Relaxed structures: C2/m In2Si2O7(110) on R-3m NaErS2(0001)

3 cells of In2Si2O7(110) on 6 of NaErS2(0001), with [1-1-2] along [1-210]; the film is strained by +4.6% and +0.0% in the plane and −2.1% along its normal. The learned potential PET-MAD placed the film on the substrate, for up to three pairs of terminations. DFT then relaxed up to 6 Å on each side of the interface, with the rest of the substrate held and the rest of the film rigid, and the same atoms of each slab alone.

The interface (18 Er, 24 In, 18 Na, 84 O, 36 S and 24 Si atoms), relaxed in r2SCAN+rVV10:
204
Lattice="-7.828 0 0 -1.957 -10.1688 0 0 0 53.76" pbc="T T F"
Na -7.855 -6.795 7.08
Na -1.984 -3.405 7.08
Na -3.941 -0.015 7.08
S -5.878 -7.913 8.446
S -7.835 -4.523 8.446
S -1.964 -1.134 8.446
S -1.956 -7.907 8.5
S -3.913 -4.517 8.5
S -5.87 -1.127 8.5
Er -7.851 -9.05 10.03
Er -3.9 -9.033 9.98
Er -1.98 -5.661 10.03
Er -5.857 -5.643 9.98
Er -7.814 -2.253 9.98
Er -3.937 -2.271 10.03
S -5.854 -10.157 11.532
S -7.811 -6.767 11.532
S -3.934 -6.79 11.536
S -5.891 -3.4 11.536
S -1.94 -3.377 11.532
S -0.02 -0.01 11.536
Na -5.871 -7.909 13.315
Na -1.957 -7.909 13.315
Na -7.828 -4.519 13.315
Na -3.914 -4.519 13.315
Na -5.871 -1.13 13.315
Na -1.957 -1.13 13.315
S -7.828 -9.039 15.091
S -3.914 -9.039 15.091
S -5.871 -5.649 15.091
S -1.957 -5.649 15.091
S -7.828 -2.26 15.091
S -3.914 -2.26 15.091
Er -7.828 -6.779 16.588
Er -3.914 -6.779 16.588
Er -5.871 -3.39 16.588
Er -1.957 -3.39 16.588
Er -3.914 0 16.588
Er 0 0 16.588
S -5.871 -7.909 18.085
S -1.957 -7.909 18.085
S -7.828 -4.519 18.085
S -3.914 -4.519 18.085
S -5.871 -1.13 18.085
S -1.957 -1.13 18.085
Na -7.828 -9.039 19.861
Na -3.914 -9.039 19.861
Na -5.871 -5.649 19.861
Na -1.957 -5.649 19.861
Na -7.828 -2.26 19.861
Na -3.914 -2.26 19.861
S -3.904 -6.829 21.575
S -1.893 -3.38 21.578
S -7.794 -6.788 21.717
S -5.944 -3.309 21.679
S -7.745 -0.033 21.697
S -4.014 0.001 21.724
Er -3.922 -4.52 22.966
Er -1.966 -1.111 23.087
Er -5.797 -7.899 23.21
Er -1.982 -7.926 23.154
Er -7.823 -4.5 23.169
Er -5.915 -1.129 23.364
S -3.861 -9.076 24.505
S -2.049 -5.657 24.471
S -3.888 -2.325 24.455
S -5.723 -5.59 24.611
S -7.984 -2.276 24.93
S -7.731 -8.986 24.972
Na -7.808 -6.294 25.878
Na -3.479 -0.379 26.125
Na -2.77 -3.838 26.217
O -5.363 -1.071 27.243
O -4.206 -7.808 27.28
O -0.887 -4.428 27.352
O -4.759 -3.812 27.438
O -1.698 -0.37 27.548
In -7.608 -9.153 27.739
In -0.646 -2.267 27.687
O -8.226 -7.101 27.791
In -4.416 -5.852 27.822
Si -4.098 -9.122 28.243
Si -5.243 -2.413 28.165
Si -8.763 -5.687 28.394
O -5.658 -9.232 28.85
O -2.502 -5.783 28.913
O -6.741 -2.531 28.89
O -4.154 -2.099 29.313
O -3.077 -8.819 29.46
O -8.25 -9.407 29.7
O -5.112 -5.907 29.734
O -7.829 -5.338 29.67
O -1.54 -2.558 29.68
Si -3.006 -2.392 30.412
Si -1.846 -9.164 30.465
Si -6.507 -5.745 30.532
In -6.18 -9.34 30.911
In -7.473 -2.553 30.925
In -2.911 -5.912 30.966
O -6.766 -7.189 31.241
O -3.428 -3.767 31.212
O -0.21 -0.393 31.242
O -1.886 -7.819 31.405
O -3.148 -1.046 31.356
O -6.49 -4.434 31.512
O -7.651 -9.47 32.431
O -4.606 -8.814 32.411
O -4.39 -6.08 32.431
O -1.345 -5.425 32.411
O -1.128 -2.691 32.431
O -5.911 -2.035 32.411
In -8.157 -7.337 32.808
In -4.895 -3.947 32.808
In -1.634 -0.558 32.808
Si -4.721 -7.429 33.288
Si -1.459 -4.04 33.288
Si -6.025 -0.65 33.288
O -6.186 -7.299 34.015
O -2.924 -3.909 34.015
O -7.49 -0.52 34.015
O -3.558 -7.5 34.404
O -8.124 -4.11 34.404
O -4.862 -0.72 34.404
O -8.755 -7.705 34.785
O -5.493 -4.315 34.785
O -2.232 -0.925 34.785
Si -2.39 -7.573 35.515
Si -6.956 -4.184 35.515
Si -3.695 -0.794 35.515
In -6.781 -7.666 35.993
In -3.519 -4.277 35.993
In -0.257 -0.887 35.993
O -5.765 -9.578 36.392
O -2.719 -8.924 36.371
O -2.503 -6.188 36.392
O -7.285 -5.534 36.371
O -7.069 -2.799 36.392
O -4.023 -2.144 36.371
O -8.27 -7.851 37.499
O -5.225 -7.195 37.479
O -5.009 -4.461 37.499
O -1.964 -3.806 37.479
O -1.747 -1.072 37.499
O -6.53 -0.416 37.479
In -4.21 -9.108 37.876
In -8.776 -5.718 37.876
In -5.514 -2.329 37.876
Si -8.601 -9.2 38.356
Si -5.339 -5.811 38.356
Si -2.078 -2.421 38.356
O -2.238 -9.07 39.083
O -6.804 -5.68 39.083
O -3.543 -2.291 39.083
O -7.438 -9.271 39.472
O -4.176 -5.881 39.472
O -0.915 -2.491 39.472
O -4.807 -9.475 39.852
O -1.546 -6.086 39.852
O -6.112 -2.696 39.852
Si -6.271 -9.344 40.583
Si -3.009 -5.955 40.583
Si -7.575 -2.565 40.583
In -2.833 -9.437 41.061
In -7.4 -6.048 41.061
In -4.138 -2.658 41.061
O -3.338 -7.305 41.439
O -7.904 -3.915 41.439
O -4.642 -0.526 41.439
O -6.384 -7.959 41.46
O -3.122 -4.569 41.46
O -7.688 -1.18 41.46
O -9.084 -8.954 42.466
O -5.823 -5.564 42.466
O -2.561 -2.174 42.466
O -4.235 -9.615 42.652
O -8.801 -6.225 42.652
O -5.54 -2.836 42.652
In -4.834 -7.465 42.943
In -1.572 -4.075 42.943
In -6.138 -0.685 42.943
Si -9.171 -7.62 43.419
Si -5.909 -4.231 43.419
Si -2.647 -0.841 43.419
O -2.826 -7.413 44.075
O -7.392 -4.023 44.075
O -4.13 -0.634 44.075
O -8.047 -7.936 44.544
O -4.785 -4.547 44.544
O -1.524 -1.157 44.544
O -5.445 -7.577 45
O -2.184 -4.187 45
O -6.75 -0.797 45
Si -6.961 -7.66 45.733
Si -3.699 -4.271 45.733
Si -0.438 -0.881 45.733
In -3.527 -7.658 46
In -8.094 -4.268 46
In -4.832 -0.879 46
O -2.821 -9.61 46.411
O -7.388 -6.221 46.411
O -4.126 -2.831 46.411
O -6.855 -9.033 46.636
O -3.593 -5.643 46.636
O -8.159 -2.254 46.636

The strained slab of C2/m In2Si2O7(110) alone (24 In, 84 O and 24 Si atoms), relaxed in r2SCAN+rVV10:
132
Lattice="-7.828 0 0 -1.957 -10.1688 0 0 0 33.6" pbc="T T F"
O -4.148 -7.739 7.112
O -0.886 -4.35 7.113
O -5.453 -0.96 7.112
O -8.163 -7.166 7.338
O -4.902 -3.776 7.338
O -1.64 -0.387 7.338
In -7.464 -9.119 7.736
In -4.203 -5.73 7.735
In -0.941 -2.34 7.736
Si -4.035 -9.115 8.011
Si -8.602 -5.726 8.011
Si -5.34 -2.336 8.011
O -5.554 -9.205 8.741
O -2.293 -5.815 8.741
O -6.859 -2.426 8.741
O -2.962 -8.833 9.209
O -7.528 -5.444 9.209
O -4.267 -2.054 9.209
O -8.174 -9.362 9.655
O -4.912 -5.972 9.654
O -1.651 -2.583 9.654
Si -1.828 -9.156 10.318
Si -6.394 -5.767 10.318
Si -3.132 -2.377 10.318
In -6.161 -9.315 10.796
In -2.899 -5.926 10.796
In -7.466 -2.536 10.796
O -6.753 -7.164 11.087
O -3.492 -3.774 11.087
O -0.23 -0.385 11.087
O -1.909 -7.824 11.276
O -6.475 -4.435 11.276
O -3.214 -1.045 11.276
O -7.655 -9.469 12.297
O -4.61 -8.814 12.276
O -4.393 -6.08 12.297
O -1.348 -5.424 12.276
O -1.131 -2.69 12.297
O -5.914 -2.034 12.276
In -8.16 -7.336 12.674
In -4.899 -3.947 12.674
In -1.637 -0.557 12.674
Si -4.724 -7.429 13.153
Si -1.462 -4.039 13.153
Si -6.029 -0.65 13.153
O -6.189 -7.298 13.881
O -2.927 -3.909 13.881
O -7.494 -0.519 13.881
O -3.561 -7.499 14.27
O -8.127 -4.11 14.27
O -4.866 -0.72 14.27
O -8.758 -7.704 14.65
O -5.497 -4.314 14.65
O -2.235 -0.925 14.65
Si -2.393 -7.573 15.38
Si -6.96 -4.183 15.38
Si -3.698 -0.793 15.38
In -6.784 -7.666 15.858
In -3.522 -4.276 15.858
In -0.261 -0.886 15.858
O -2.722 -8.923 16.236
O -7.288 -5.534 16.236
O -4.027 -2.144 16.236
O -5.768 -9.577 16.258
O -2.506 -6.188 16.258
O -7.073 -2.798 16.258
O -5.229 -7.195 17.344
O -1.967 -3.805 17.344
O -6.533 -0.416 17.344
O -8.274 -7.851 17.364
O -5.012 -4.461 17.364
O -1.75 -1.071 17.364
In -4.213 -9.107 17.741
In -8.779 -5.718 17.741
In -5.518 -2.328 17.741
Si -8.604 -9.2 18.221
Si -5.343 -5.81 18.221
Si -2.081 -2.421 18.221
O -2.242 -9.069 18.948
O -6.808 -5.68 18.948
O -3.546 -2.29 18.948
O -7.442 -9.27 19.337
O -4.18 -5.88 19.337
O -0.918 -2.491 19.337
O -4.811 -9.475 19.718
O -1.549 -6.085 19.718
O -6.115 -2.696 19.718
Si -6.274 -9.344 20.448
Si -3.012 -5.954 20.448
Si -7.579 -2.564 20.448
In -2.837 -9.437 20.926
In -7.403 -6.047 20.926
In -4.141 -2.657 20.926
O -6.387 -7.959 21.325
O -3.341 -7.305 21.304
O -3.126 -4.569 21.325
O -7.907 -3.915 21.304
O -7.692 -1.179 21.325
O -4.646 -0.525 21.304
O -9.088 -8.953 22.332
O -5.826 -5.564 22.332
O -2.564 -2.174 22.332
O -4.238 -9.614 22.517
O -8.805 -6.225 22.517
O -5.543 -2.835 22.517
In -4.837 -7.464 22.808
In -1.575 -4.074 22.808
In -6.142 -0.685 22.808
Si -9.174 -7.62 23.285
Si -5.912 -4.23 23.285
Si -2.651 -0.841 23.285
O -2.829 -7.413 23.941
O -7.396 -4.023 23.941
O -4.134 -0.633 23.941
O -8.05 -7.936 24.409
O -4.789 -4.546 24.409
O -1.527 -1.157 24.409
O -5.449 -7.576 24.865
O -2.187 -4.187 24.865
O -6.753 -0.797 24.865
Si -6.964 -7.66 25.599
Si -3.703 -4.27 25.599
Si -0.441 -0.881 25.599
In -3.531 -7.658 25.865
In -8.097 -4.268 25.865
In -4.835 -0.878 25.865
O -2.825 -9.61 26.276
O -7.391 -6.22 26.276
O -4.129 -2.83 26.276
O -6.858 -9.032 26.502
O -3.597 -5.643 26.502
O -8.163 -2.253 26.502
